Relaxed structures from a DFT study of a vacancy of Ga next to a vacancy of N in GaN (P63mc)

They can include metastable forms and reference structures, such as a clean host or a free molecule. Learned potentials proposed many of the starting structures, and made any amorphous part.

A periodic cell (149 Ga and 149 N atoms), relaxed in HSE06:
298
Lattice="15.9242 0 0 -7.9621 13.7908 0 0 0 15.534" pbc="T T T"
Ga 9.568 1.831 0.011
Ga 4.784 4.601 0.004
Ga 7.969 4.595 0.002
Ga 11.149 4.59 0.01
Ga -0.004 7.36 -0.001
Ga 6.372 7.361 0.002
Ga 9.552 7.354 0
Ga 1.596 10.118 0
Ga 4.777 10.129 0.011
Ga 7.957 10.119 0.01
Ga -3.183 12.865 -0.001
Ga 0.006 12.872 0
Ga 12.715 1.843 0.05
Ga 6.361 12.848 0.05
N 6.366 1.843 1.95
N 12.631 1.924 1.894
N -1.612 4.617 1.941
N 3.186 7.35 1.949
N -3.199 7.366 1.946
N -4.775 10.095 1.946
N 6.389 12.735 1.894
N -6.362 12.844 1.941
N 3.183 12.87 1.942
N 3.168 1.842 1.953
N 9.532 1.833 1.954
N 1.587 4.581 1.953
N 4.764 4.589 1.959
N 7.957 4.597 1.953
N 11.135 4.631 1.955
N -0.004 7.353 1.958
N 6.367 7.351 1.953
N 9.551 7.353 1.951
N -1.595 10.112 1.952
N 1.588 10.112 1.952
N 4.76 10.097 1.954
N 7.986 10.086 1.955
N -3.189 12.869 1.958
N -0.004 12.868 1.952
Ga 4.827 0.91 2.597
Ga 7.975 0.917 2.589
Ga 11.21 0.934 2.571
Ga 12.711 3.626 2.591
Ga 3.191 3.681 2.62
Ga 6.376 3.681 2.591
Ga 9.565 3.667 2.577
Ga 4.784 6.44 2.591
Ga 7.961 6.435 2.587
Ga 11.132 6.437 2.594
Ga -1.627 6.485 2.595
Ga 1.609 6.484 2.597
Ga -3.183 9.195 2.591
Ga 0.003 9.206 2.591
Ga 3.19 9.206 2.589
Ga 6.366 9.208 2.577
Ga 9.548 9.18 2.594
Ga -4.752 11.898 2.595
Ga -1.58 11.949 2.591
Ga 1.611 11.963 2.584
Ga 4.821 11.999 2.571
Ga 7.904 11.953 2.591
Ga 1.889 0.708 2.732
Ga -0.034 4.041 2.732
N 4.775 0.922 4.544
N 7.958 0.918 4.542
N 11.146 0.921 4.536
N 6.368 3.677 4.543
N 9.552 3.678 4.536
N 12.735 3.69 4.547
N -1.592 6.435 4.544
N 1.593 6.433 4.544
N 4.775 6.435 4.543
N 7.961 6.435 4.541
N 11.146 6.441 4.547
N -3.183 9.195 4.542
N -0.001 9.193 4.542
N 3.181 9.191 4.542
N 6.369 9.191 4.536
N 9.559 9.19 4.547
N 7.971 11.942 4.547
N -4.777 11.953 4.544
N -1.594 11.952 4.542
N 1.591 11.951 4.538
N 4.778 11.95 4.536
N 1.613 0.918 4.565
N 0.009 3.696 4.565
N 3.187 3.679 4.559
N 14.353 0.932 4.687
Ga 12.778 1.814 5.133
Ga 6.368 12.917 5.133
Ga -0.043 1.814 5.178
Ga 6.382 1.84 5.183
Ga 9.57 1.834 5.164
Ga 3.208 1.853 5.221
Ga -1.634 4.599 5.211
Ga 1.616 4.61 5.221
Ga 4.791 4.605 5.187
Ga 7.969 4.596 5.174
Ga 11.144 4.593 5.173
Ga -3.193 7.357 5.183
Ga -0.002 7.36 5.184
Ga 3.192 7.365 5.183
Ga 6.372 7.361 5.174
Ga 9.552 7.354 5.18
Ga -4.78 10.105 5.183
Ga -1.591 10.114 5.18
Ga 1.597 10.12 5.175
Ga 4.781 10.129 5.164
Ga 7.957 10.113 5.173
Ga -6.388 12.835 5.211
Ga -3.181 12.867 5.184
Ga 0.008 12.872 5.175
Ga 3.198 12.879 5.16
N 6.369 1.839 7.133
N 9.548 1.84 7.123
N 12.723 1.852 7.139
N -1.589 4.6 7.149
N 4.779 4.598 7.137
N 7.96 4.597 7.129
N 11.142 4.603 7.129
N -3.184 7.357 7.134
N 0.001 7.356 7.134
N 3.185 7.354 7.133
N 6.369 7.353 7.129
N 9.553 7.354 7.133
N -4.776 10.113 7.134
N -1.593 10.113 7.132
N 1.591 10.112 7.129
N 4.775 10.107 7.123
N 7.965 10.106 7.129
N -6.365 12.873 7.149
N -3.184 12.872 7.134
N -0.002 12.871 7.129
N 3.182 12.87 7.122
N 6.373 12.851 7.139
N 3.194 1.841 7.154
N 0.035 1.859 7.152
N 1.599 4.604 7.154
Ga 11.148 0.921 7.749
Ga 14.33 0.918 7.705
Ga 4.779 11.952 7.749
Ga 1.593 0.922 7.785
Ga 4.789 0.915 7.777
Ga 7.968 0.919 7.762
Ga 0.003 3.677 7.785
Ga 3.193 3.683 7.783
Ga 6.375 3.678 7.77
Ga 9.554 3.675 7.759
Ga 12.727 3.67 7.763
Ga -1.593 6.441 7.772
Ga 1.594 6.448 7.777
Ga 4.78 6.44 7.77
Ga 7.961 6.435 7.765
Ga 11.144 6.434 7.766
Ga -3.184 9.194 7.769
Ga 0.002 9.198 7.767
Ga 3.187 9.199 7.762
Ga 6.367 9.195 7.759
Ga 9.552 9.192 7.766
Ga -4.773 11.949 7.772
Ga 7.949 11.945 7.763
Ga -1.587 11.952 7.767
Ga 1.597 11.955 7.758
N 1.597 0.919 9.743
N 4.781 0.917 9.727
N 7.959 0.918 9.716
N 11.138 0.916 9.708
N 14.335 0.921 9.701
N 0.002 3.682 9.743
N 3.188 3.68 9.732
N 6.369 3.677 9.723
N 9.551 3.678 9.714
N 12.735 3.686 9.718
N -1.592 6.442 9.723
N 1.592 6.44 9.727
N 4.776 6.436 9.723
N 7.96 6.435 9.719
N 11.146 6.438 9.719
N -3.184 9.194 9.722
N -0.001 9.194 9.72
N 3.182 9.192 9.716
N 6.368 9.191 9.714
N 9.556 9.192 9.719
N -4.771 11.949 9.722
N 1.588 11.949 9.712
N 4.77 11.946 9.708
N 7.967 11.944 9.718
N -1.593 11.951 9.72
Ga -0.011 1.833 10.347
Ga 9.554 1.838 10.348
Ga 12.732 1.837 10.32
Ga -1.604 4.604 10.345
Ga 4.777 10.113 10.348
Ga -6.37 12.858 10.345
Ga 3.183 12.87 10.342
Ga 6.364 12.866 10.32
Ga 3.194 1.84 10.354
Ga 6.376 1.839 10.358
Ga 1.598 4.604 10.354
Ga 4.784 4.601 10.361
Ga 7.965 4.597 10.356
Ga 11.141 4.598 10.351
Ga -3.19 7.356 10.355
Ga -0.001 7.36 10.359
Ga 3.188 7.361 10.358
Ga 6.371 7.357 10.356
Ga 9.553 7.354 10.354
Ga -4.779 10.109 10.355
Ga -1.592 10.114 10.356
Ga 1.594 10.116 10.353
Ga 7.96 10.108 10.351
Ga -3.181 12.868 10.359
Ga 0.003 12.871 10.352
N -0.006 1.836 12.345
N 3.195 1.842 12.313
N 6.37 1.839 12.312
N 9.547 1.842 12.298
N 12.721 1.843 12.275
N -1.601 4.608 12.3
N 1.601 4.604 12.313
N 4.778 4.597 12.315
N 7.961 4.597 12.309
N 11.14 4.599 12.301
N -3.189 7.356 12.308
N -0.001 7.356 12.313
N 3.185 7.355 12.312
N 6.369 7.354 12.309
N 9.552 7.354 12.307
N -4.778 10.109 12.308
N -1.593 10.113 12.309
N 1.592 10.112 12.306
N 4.776 10.105 12.298
N 7.96 10.107 12.301
N -6.365 12.859 12.3
N -3.184 12.87 12.313
N -0.001 12.871 12.306
N 3.18 12.869 12.29
N 6.364 12.853 12.275
Ga 1.621 0.895 12.886
Ga 4.789 0.915 12.946
Ga 7.967 0.919 12.945
Ga 11.135 0.915 12.935
Ga 14.271 0.885 12.884
Ga -0.007 3.715 12.886
Ga 3.192 3.682 12.945
Ga 6.374 3.678 12.947
Ga 9.554 3.674 12.947
Ga 12.727 3.674 12.933
Ga -1.599 6.445 12.943
Ga 1.595 6.449 12.946
Ga 4.78 6.44 12.947
Ga 7.961 6.435 12.946
Ga 11.141 6.432 12.944
Ga -3.186 9.194 12.942
Ga 0.002 9.199 12.945
Ga 3.187 9.199 12.945
Ga 6.367 9.195 12.947
Ga 9.549 9.191 12.944
Ga -4.772 11.942 12.943
Ga 4.767 11.944 12.935
Ga 7.953 11.943 12.933
Ga -1.587 11.951 12.945
Ga 1.595 11.954 12.942
N 1.596 0.912 14.897
N 4.771 0.919 14.905
N 7.959 0.918 14.895
N 11.138 0.912 14.868
N 14.289 0.895 14.854
N -0.005 3.685 14.897
N 3.18 3.675 14.907
N 6.366 3.677 14.9
N 9.555 3.674 14.897
N 12.741 3.686 14.869
N -1.592 6.437 14.898
N 1.589 6.43 14.905
N 4.775 6.433 14.9
N 7.959 6.434 14.897
N 11.144 6.435 14.894
N -3.184 9.195 14.895
N -0.001 9.193 14.899
N 3.183 9.192 14.895
N 6.367 9.196 14.897
N 9.552 9.192 14.894
N 1.588 11.95 14.892
N 4.766 11.949 14.868
N 7.97 11.949 14.869
N -4.776 11.952 14.898
N -1.594 11.952 14.899
Ga -0.043 1.814 15.07
Ga 3.189 1.842 15.522
Ga 6.379 1.839 15.53
Ga -1.624 4.599 15.517
Ga 1.597 4.6 15.522
Ga -3.196 7.356 15.525
Ga 3.189 7.363 15.53
Ga -4.782 10.103 15.525
Ga -1.592 10.113 15.532
Ga -6.383 12.843 15.517
Ga 3.191 12.875 15.532

A periodic cell (149 Ga and 149 N atoms, charge -1, net moment 1 μB), relaxed in HSE06:
298
Lattice="15.9242 0 0 -7.9621 13.7908 0 0 0 15.534" pbc="T T T"
Ga 9.554 1.841 -0.001
Ga -1.592 4.599 -0.001
Ga 1.591 4.597 0
Ga 7.962 4.599 -0.001
Ga 3.182 7.353 0.001
Ga 6.369 7.355 -0.001
Ga 4.776 10.112 -0.001
Ga 7.964 10.112 -0.001
Ga -6.367 12.869 -0.002
Ga 3.184 12.872 0
Ga 6.37 12.87 0
N -0.001 7.351 1.947
N -4.778 10.112 1.946
N -1.586 10.107 1.95
N -3.186 12.87 1.947
N -0.001 12.876 1.945
N -0.001 1.834 1.95
N 3.184 1.837 1.951
N 6.368 1.84 1.951
N 9.554 1.84 1.953
N 12.739 1.837 1.952
N -1.592 4.595 1.955
N 1.59 4.595 1.956
N 4.776 4.597 1.952
N 7.961 4.598 1.953
N 11.147 4.597 1.951
N -3.181 7.349 1.951
N 3.18 7.349 1.957
N 6.367 7.354 1.954
N 9.556 7.354 1.951
N 1.582 10.107 1.958
N 4.777 10.112 1.952
N 7.962 10.111 1.953
N -6.369 12.868 1.952
N 3.185 12.871 1.953
N 6.369 12.868 1.954
Ga 1.594 0.915 2.588
Ga 4.777 0.914 2.59
Ga 7.96 0.919 2.589
Ga 11.145 0.918 2.589
Ga 14.33 0.916 2.588
Ga -0.001 3.672 2.587
Ga 3.184 3.674 2.587
Ga 6.368 3.677 2.588
Ga 9.555 3.678 2.589
Ga 12.738 3.677 2.587
Ga -1.586 6.436 2.592
Ga 1.581 6.436 2.592
Ga 4.774 6.435 2.591
Ga 7.963 6.437 2.59
Ga 11.15 6.437 2.59
Ga -3.183 9.193 2.586
Ga -0.008 9.177 2.609
Ga 3.182 9.192 2.58
Ga 6.369 9.193 2.59
Ga 9.559 9.194 2.59
Ga -4.773 11.948 2.592
Ga -1.591 11.948 2.585
Ga 7.963 11.949 2.59
Ga 1.586 11.953 2.578
Ga 4.774 11.95 2.591
N 1.593 0.913 4.54
N 4.777 0.918 4.54
N 7.961 0.924 4.541
N 11.143 0.917 4.542
N 14.328 0.914 4.541
N -0.002 3.666 4.538
N 3.184 3.673 4.539
N 6.368 3.681 4.541
N 9.554 3.68 4.542
N 12.737 3.673 4.54
N 4.77 6.436 4.545
N 7.96 6.438 4.544
N 11.15 6.435 4.542
N -3.188 9.185 4.521
N 3.182 9.189 4.529
N 6.366 9.193 4.543
N 9.555 9.193 4.54
N -4.773 11.947 4.542
N 4.771 11.948 4.545
N 7.961 11.949 4.543
N -1.586 11.955 4.521
N 1.584 11.953 4.527
N -1.584 6.428 4.552
N 1.582 6.428 4.553
N -0.006 9.151 4.582
Ga 1.57 10.104 5.141
Ga 0 1.829 5.177
Ga 3.187 1.833 5.179
Ga 6.366 1.838 5.178
Ga 9.551 1.84 5.18
Ga 12.736 1.835 5.178
Ga -1.593 4.587 5.176
Ga 1.589 4.584 5.176
Ga 4.773 4.596 5.177
Ga 7.961 4.599 5.178
Ga 11.148 4.599 5.178
Ga -3.178 7.364 5.175
Ga 3.173 7.357 5.173
Ga 6.365 7.355 5.18
Ga 9.558 7.357 5.179
Ga -4.764 10.106 5.189
Ga -1.601 10.115 5.234
Ga 4.768 10.108 5.18
Ga 7.964 10.109 5.179
Ga -6.363 12.863 5.18
Ga -3.173 12.861 5.189
Ga -0.009 12.869 5.178
Ga 3.173 12.866 5.18
Ga 6.366 12.865 5.18
Ga -0.004 7.325 5.274
N 1.804 10.249 7.049
N -0.002 1.827 7.128
N 3.176 1.85 7.131
N 9.553 1.849 7.133
N 12.742 1.845 7.131
N 6.364 1.853 7.131
N -1.585 4.592 7.124
N 1.582 4.59 7.124
N 4.768 4.601 7.129
N 7.96 4.602 7.13
N 11.151 4.603 7.13
N 3.127 7.349 7.127
N -3.135 7.354 7.124
N 6.352 7.351 7.134
N 9.563 7.351 7.132
N -4.795 10.102 7.134
N 4.775 10.106 7.134
N 7.955 10.108 7.132
N -1.685 10.183 7.085
N -6.371 12.867 7.131
N -3.194 12.902 7.134
N -0.007 12.893 7.128
N 3.185 12.886 7.134
N 6.364 12.865 7.133
Ga -1.505 6.461 7.723
Ga 1.481 6.454 7.721
Ga 1.594 0.913 7.765
Ga 4.772 0.925 7.768
Ga 7.952 0.928 7.768
Ga 11.146 0.932 7.769
Ga 14.329 0.914 7.766
Ga -0.003 3.665 7.761
Ga 3.176 3.684 7.768
Ga 6.365 3.685 7.767
Ga 9.556 3.687 7.767
Ga 12.743 3.687 7.766
Ga 4.747 6.433 7.767
Ga 7.962 6.439 7.766
Ga 11.178 6.446 7.763
Ga -3.123 9.221 7.758
Ga 3.195 9.165 7.803
Ga 6.369 9.192 7.771
Ga 9.558 9.195 7.769
Ga -4.762 11.943 7.757
Ga -1.59 11.911 7.759
Ga 4.767 11.949 7.769
Ga 7.963 11.948 7.766
Ga 1.564 12.001 7.798
N 1.591 0.919 9.719
N 4.774 0.929 9.723
N 7.961 0.929 9.722
N 11.149 0.928 9.722
N 14.331 0.919 9.72
N -0.001 3.672 9.713
N 3.18 3.682 9.719
N 6.367 3.685 9.72
N 9.556 3.685 9.72
N 12.744 3.683 9.718
N -1.568 6.443 9.68
N 1.573 6.438 9.681
N 4.767 6.439 9.718
N 7.961 6.44 9.719
N 11.157 6.44 9.715
N -3.184 9.198 9.717
N 3.193 9.195 9.732
N 6.37 9.196 9.723
N 9.553 9.195 9.722
N -4.777 11.953 9.717
N -1.593 11.967 9.721
N 1.594 11.968 9.732
N 4.776 11.953 9.723
N 7.961 11.952 9.72
N 0.022 9.196 9.838
Ga -1.584 4.613 10.338
Ga 1.583 4.609 10.34
Ga -3.163 7.369 10.331
Ga 0.004 7.411 10.341
Ga 3.162 7.356 10.345
Ga -4.762 10.111 10.346
Ga -1.543 10.097 10.304
Ga 1.559 10.102 10.342
Ga -3.178 12.868 10.348
Ga 0 1.838 10.354
Ga 3.183 1.842 10.354
Ga 6.367 1.843 10.355
Ga 9.553 1.844 10.355
Ga 12.742 1.845 10.355
Ga 4.772 4.601 10.354
Ga 7.962 4.601 10.354
Ga 11.152 4.605 10.352
Ga 6.364 7.357 10.353
Ga 9.562 7.358 10.35
Ga 4.775 10.114 10.363
Ga 7.965 10.112 10.356
Ga -6.365 12.868 10.351
Ga -0.01 12.871 10.358
Ga 3.182 12.875 10.361
Ga 6.369 12.87 10.355
N 0 1.839 12.308
N 3.183 1.842 12.309
N 6.369 1.844 12.309
N 9.555 1.844 12.309
N 12.741 1.842 12.309
N -1.592 4.599 12.297
N 1.593 4.598 12.298
N 4.776 4.599 12.308
N 7.962 4.599 12.308
N 11.148 4.599 12.306
N 0.001 7.336 12.325
N -3.178 7.353 12.295
N 3.179 7.354 12.303
N 6.368 7.355 12.308
N 9.556 7.355 12.306
N -4.779 10.113 12.306
N -1.605 10.125 12.311
N 1.615 10.13 12.329
N 4.782 10.114 12.315
N 7.962 10.113 12.31
N -6.371 12.872 12.307
N -3.188 12.878 12.307
N 0.001 12.878 12.315
N 3.189 12.88 12.314
N 6.37 12.872 12.309
Ga 1.593 0.919 12.941
Ga 4.776 0.92 12.941
Ga 7.961 0.921 12.943
Ga 11.148 0.924 12.944
Ga 14.332 0.92 12.943
Ga -0.001 3.682 12.936
Ga 3.181 3.68 12.939
Ga 6.369 3.68 12.943
Ga 9.556 3.681 12.942
Ga 12.743 3.683 12.938
Ga -1.588 6.438 12.941
Ga 1.586 6.436 12.946
Ga 4.771 6.439 12.94
Ga 7.963 6.438 12.942
Ga 11.155 6.442 12.935
Ga -3.175 9.199 12.931
Ga 0 9.2 12.896
Ga 3.181 9.197 12.946
Ga 6.371 9.194 12.945
Ga 9.559 9.195 12.94
Ga -1.595 11.947 12.938
Ga -4.774 11.951 12.937
Ga 1.594 11.953 12.948
Ga 4.777 11.953 12.945
Ga 7.964 11.952 12.943
N 1.592 0.918 14.896
N 4.777 0.921 14.896
N 7.962 0.925 14.897
N 11.147 0.922 14.899
N 14.331 0.918 14.897
N -0.001 3.677 14.894
N 3.183 3.678 14.896
N 6.369 3.68 14.898
N 9.555 3.68 14.897
N 12.741 3.678 14.895
N -1.595 6.432 14.899
N 1.595 6.432 14.902
N 4.776 6.436 14.896
N 7.962 6.437 14.897
N 11.148 6.437 14.893
N -3.185 9.19 14.895
N 0.001 9.193 14.88
N 3.187 9.19 14.906
N 6.371 9.193 14.899
N 9.554 9.193 14.895
N -4.778 11.952 14.893
N -1.593 11.954 14.898
N 1.593 11.956 14.906
N 4.778 11.952 14.899
N 7.962 11.952 14.898
Ga 0 1.838 15.53
Ga 3.185 1.838 15.531
Ga 6.368 1.839 15.532
Ga 12.739 1.84 15.532
Ga 4.775 4.598 15.531
Ga 11.148 4.6 15.53
Ga -3.183 7.355 15.532
Ga -0.001 7.361 15.521
Ga 9.557 7.356 15.531
Ga -4.774 10.112 15.528
Ga -1.586 10.109 15.523
Ga 1.583 10.109 15.527
Ga -3.184 12.87 15.53
Ga -0.003 12.874 15.529

A periodic cell (149 Ga and 149 N atoms, charge -2), relaxed in HSE06:
298
Lattice="15.9242 0 0 -7.9621 13.7908 0 0 0 15.534" pbc="T T T"
Ga 6.37 1.84 0
Ga 9.553 1.84 0
Ga 7.962 4.598 -0.001
Ga -3.187 7.355 0
Ga 3.186 7.354 0
Ga 6.37 7.354 -0.001
Ga 9.553 7.354 -0.001
Ga -4.779 10.111 0
Ga 4.778 10.111 0
N 3.147 1.842 1.957
N 6.362 1.839 1.96
N 9.561 1.839 1.96
N 12.777 1.842 1.957
N -1.577 4.562 1.957
N 1.576 4.562 1.957
N 4.776 4.596 1.955
N 7.962 4.597 1.957
N 11.148 4.596 1.955
N -3.182 7.348 1.96
N 0 7.348 1.951
N 3.182 7.348 1.96
N 6.37 7.354 1.957
N 9.554 7.354 1.957
N -4.782 10.119 1.96
N -1.594 10.112 1.954
N 1.593 10.112 1.954
N 4.781 10.118 1.96
N 7.962 10.114 1.955
N -6.392 12.902 1.957
N -3.191 12.874 1.951
N 0 12.872 1.954
N 3.19 12.874 1.951
N 6.392 12.902 1.957
Ga 4.75 0.922 2.577
Ga 7.962 0.921 2.587
Ga 11.174 0.922 2.577
Ga 1.5 0.972 2.552
Ga 14.423 0.972 2.552
Ga 0 3.572 2.552
Ga 3.177 3.673 2.578
Ga 6.366 3.677 2.587
Ga 9.557 3.677 2.587
Ga 12.746 3.673 2.578
Ga -1.582 6.41 2.577
Ga 1.582 6.41 2.577
Ga 4.775 6.432 2.587
Ga 7.962 6.435 2.589
Ga 11.148 6.432 2.587
Ga -3.187 9.193 2.587
Ga 0 9.187 2.581
Ga 3.186 9.193 2.587
Ga 6.371 9.196 2.587
Ga 9.552 9.196 2.587
Ga -4.794 11.973 2.577
Ga -1.599 11.955 2.581
Ga 1.598 11.955 2.581
Ga 4.793 11.973 2.577
Ga 7.962 11.96 2.578
N 1.584 0.924 4.533
N 4.774 0.92 4.537
N 7.962 0.919 4.543
N 11.149 0.92 4.537
N 14.34 0.924 4.533
N 0 3.667 4.533
N 3.188 3.679 4.539
N 6.37 3.678 4.543
N 9.553 3.678 4.543
N 12.736 3.679 4.539
N -1.592 6.433 4.537
N 1.591 6.433 4.537
N 4.778 6.436 4.543
N 7.962 6.435 4.545
N 11.145 6.436 4.543
N -3.185 9.194 4.543
N 0 9.193 4.54
N 3.184 9.194 4.543
N 6.37 9.192 4.543
N 9.554 9.192 4.543
N 7.962 11.948 4.539
N -4.779 11.954 4.537
N -1.593 11.952 4.54
N 1.593 11.952 4.54
N 4.779 11.954 4.537
Ga 0 1.838 5.184
Ga 3.178 1.838 5.164
Ga 6.366 1.837 5.173
Ga 9.557 1.837 5.173
Ga 12.746 1.838 5.164
Ga -1.589 4.591 5.164
Ga 1.589 4.591 5.164
Ga 4.775 4.595 5.176
Ga 7.962 4.596 5.178
Ga 11.148 4.595 5.176
Ga -3.182 7.352 5.173
Ga 0 7.351 5.172
Ga 3.182 7.352 5.173
Ga 6.368 7.355 5.178
Ga 9.555 7.355 5.178
Ga -4.778 10.116 5.173
Ga -1.592 10.113 5.175
Ga 1.592 10.113 5.175
Ga 4.777 10.116 5.173
Ga 7.962 10.115 5.176
Ga -6.373 12.877 5.164
Ga -3.188 12.873 5.172
Ga 0 12.87 5.175
Ga 3.187 12.873 5.172
Ga 6.372 12.877 5.164
N 0 1.838 7.131
N 3.184 1.838 7.12
N 6.369 1.838 7.128
N 9.554 1.838 7.128
N 12.739 1.838 7.12
N -1.592 4.597 7.12
N 1.591 4.597 7.12
N 4.778 4.597 7.129
N 7.962 4.596 7.132
N 11.145 4.597 7.129
N -3.185 7.355 7.128
N 0 7.355 7.126
N 3.184 7.355 7.128
N 6.369 7.355 7.132
N 9.554 7.355 7.132
N -4.777 10.113 7.128
N -1.592 10.113 7.13
N 1.591 10.113 7.13
N 4.777 10.113 7.128
N 7.962 10.111 7.129
N -6.37 12.872 7.12
N -3.185 12.871 7.126
N 0 12.87 7.13
N 3.184 12.871 7.126
N 6.369 12.872 7.12
Ga 1.591 0.919 7.766
Ga 4.773 0.92 7.765
Ga 7.962 0.92 7.768
Ga 11.15 0.92 7.765
Ga 14.332 0.919 7.766
Ga 0 3.676 7.766
Ga 3.182 3.675 7.762
Ga 6.368 3.676 7.768
Ga 9.556 3.676 7.768
Ga 12.742 3.676 7.762
Ga -1.592 6.432 7.765
Ga 1.591 6.432 7.765
Ga 4.775 6.434 7.768
Ga 7.962 6.435 7.769
Ga 11.148 6.434 7.768
Ga -3.186 9.193 7.768
Ga 0 9.191 7.769
Ga 3.185 9.193 7.768
Ga 6.369 9.195 7.768
Ga 9.554 9.195 7.768
Ga -4.78 11.954 7.765
Ga -1.594 11.953 7.769
Ga 1.594 11.953 7.769
Ga 4.779 11.954 7.765
Ga 7.962 11.955 7.762
N 1.592 0.919 9.708
N 4.777 0.918 9.714
N 7.962 0.919 9.719
N 11.147 0.918 9.714
N 14.331 0.919 9.708
N 0 3.677 9.708
N 3.185 3.678 9.707
N 6.369 3.677 9.719
N 9.554 3.677 9.719
N 12.738 3.678 9.707
N -1.592 6.436 9.714
N 1.591 6.436 9.714
N 4.776 6.435 9.719
N 7.962 6.435 9.721
N 11.147 6.435 9.719
N -3.185 9.193 9.719
N 0 9.192 9.722
N 3.185 9.193 9.719
N 6.369 9.194 9.719
N 9.555 9.194 9.719
N -4.777 11.952 9.714
N -1.594 11.952 9.722
N 1.593 11.952 9.722
N 4.776 11.952 9.714
N 7.962 11.951 9.707
Ga 0 1.838 10.373
Ga 3.178 1.838 10.362
Ga 6.365 1.836 10.362
Ga 9.558 1.836 10.362
Ga 12.745 1.838 10.362
Ga -1.59 4.591 10.362
Ga 1.589 4.591 10.362
Ga 4.771 4.593 10.359
Ga 7.962 4.594 10.359
Ga 11.152 4.593 10.359
Ga 0 7.349 10.364
Ga -3.181 7.352 10.362
Ga 3.181 7.352 10.362
Ga 6.368 7.356 10.359
Ga 9.556 7.356 10.359
Ga -4.778 10.117 10.362
Ga -1.593 10.112 10.361
Ga 1.593 10.112 10.361
Ga 4.777 10.117 10.362
Ga 7.962 10.119 10.359
Ga -6.373 12.876 10.362
Ga -3.19 12.874 10.364
Ga 0 12.872 10.361
Ga 3.19 12.874 10.364
Ga 6.373 12.876 10.362
N 0 1.838 12.295
N 3.186 1.845 12.294
N 6.369 1.837 12.31
N 9.555 1.837 12.31
N 12.737 1.845 12.294
N -1.599 4.595 12.294
N 1.599 4.595 12.294
N 4.781 4.599 12.307
N 7.962 4.596 12.31
N 11.143 4.599 12.307
N -3.184 7.354 12.31
N 0 7.35 12.313
N 3.183 7.355 12.31
N 6.369 7.355 12.31
N 9.554 7.355 12.31
N -4.777 10.114 12.31
N -1.593 10.113 12.312
N 1.592 10.113 12.312
N 4.776 10.114 12.31
N 7.962 10.109 12.307
N -6.375 12.866 12.294
N -3.189 12.873 12.313
N 0 12.871 12.312
N 3.188 12.873 12.313
N 6.374 12.866 12.294
Ga 3.175 3.672 12.948
Ga 6.366 3.675 12.947
Ga 9.557 3.675 12.948
Ga 12.748 3.672 12.948
Ga 4.774 6.433 12.947
Ga 7.962 6.435 12.946
Ga 11.15 6.433 12.948
Ga 6.369 9.197 12.947
Ga 9.554 9.197 12.948
Ga 7.962 11.962 12.948
Ga 1.572 0.93 13.011
Ga 4.758 0.927 12.961
Ga 7.962 0.922 12.951
Ga 11.166 0.927 12.961
Ga 14.351 0.93 13.012
Ga 0 3.654 13.012
Ga -1.591 6.415 12.961
Ga 1.59 6.415 12.961
Ga -3.188 9.192 12.951
Ga 0 9.187 12.951
Ga 3.187 9.192 12.951
Ga -4.794 11.964 12.961
Ga -1.599 11.955 12.951
Ga 1.598 11.955 12.951
Ga 4.794 11.964 12.961
N 1.72 0.845 14.861
N 14.203 0.845 14.862
N 4.807 0.928 14.908
N 7.962 0.922 14.903
N 11.117 0.928 14.908
N 3.196 3.684 14.896
N 6.374 3.682 14.901
N 9.549 3.682 14.901
N 12.728 3.684 14.896
N 0 3.825 14.862
N 4.784 6.437 14.901
N 7.962 6.435 14.899
N 11.14 6.437 14.901
N -1.616 6.456 14.908
N 1.615 6.456 14.908
N -3.188 9.192 14.903
N 0 9.193 14.903
N 3.187 9.192 14.903
N 6.371 9.187 14.901
N 9.552 9.187 14.901
N -4.771 11.921 14.908
N 4.77 11.921 14.908
N 7.962 11.938 14.896
N -1.593 11.952 14.903
N 1.593 11.952 14.903
Ga 3.137 1.826 15.511
Ga 12.786 1.826 15.511
Ga -1.558 4.562 15.511
Ga 1.558 4.562 15.511
Ga 4.768 4.591 15.528
Ga 11.156 4.591 15.528
Ga 0 7.335 15.521
Ga -1.595 10.112 15.53
Ga 1.594 10.112 15.53
Ga 7.962 10.123 15.528
Ga -6.383 12.918 15.511
Ga -3.202 12.881 15.521
Ga 0 12.873 15.53
Ga 3.202 12.881 15.521
Ga 6.382 12.918 15.511
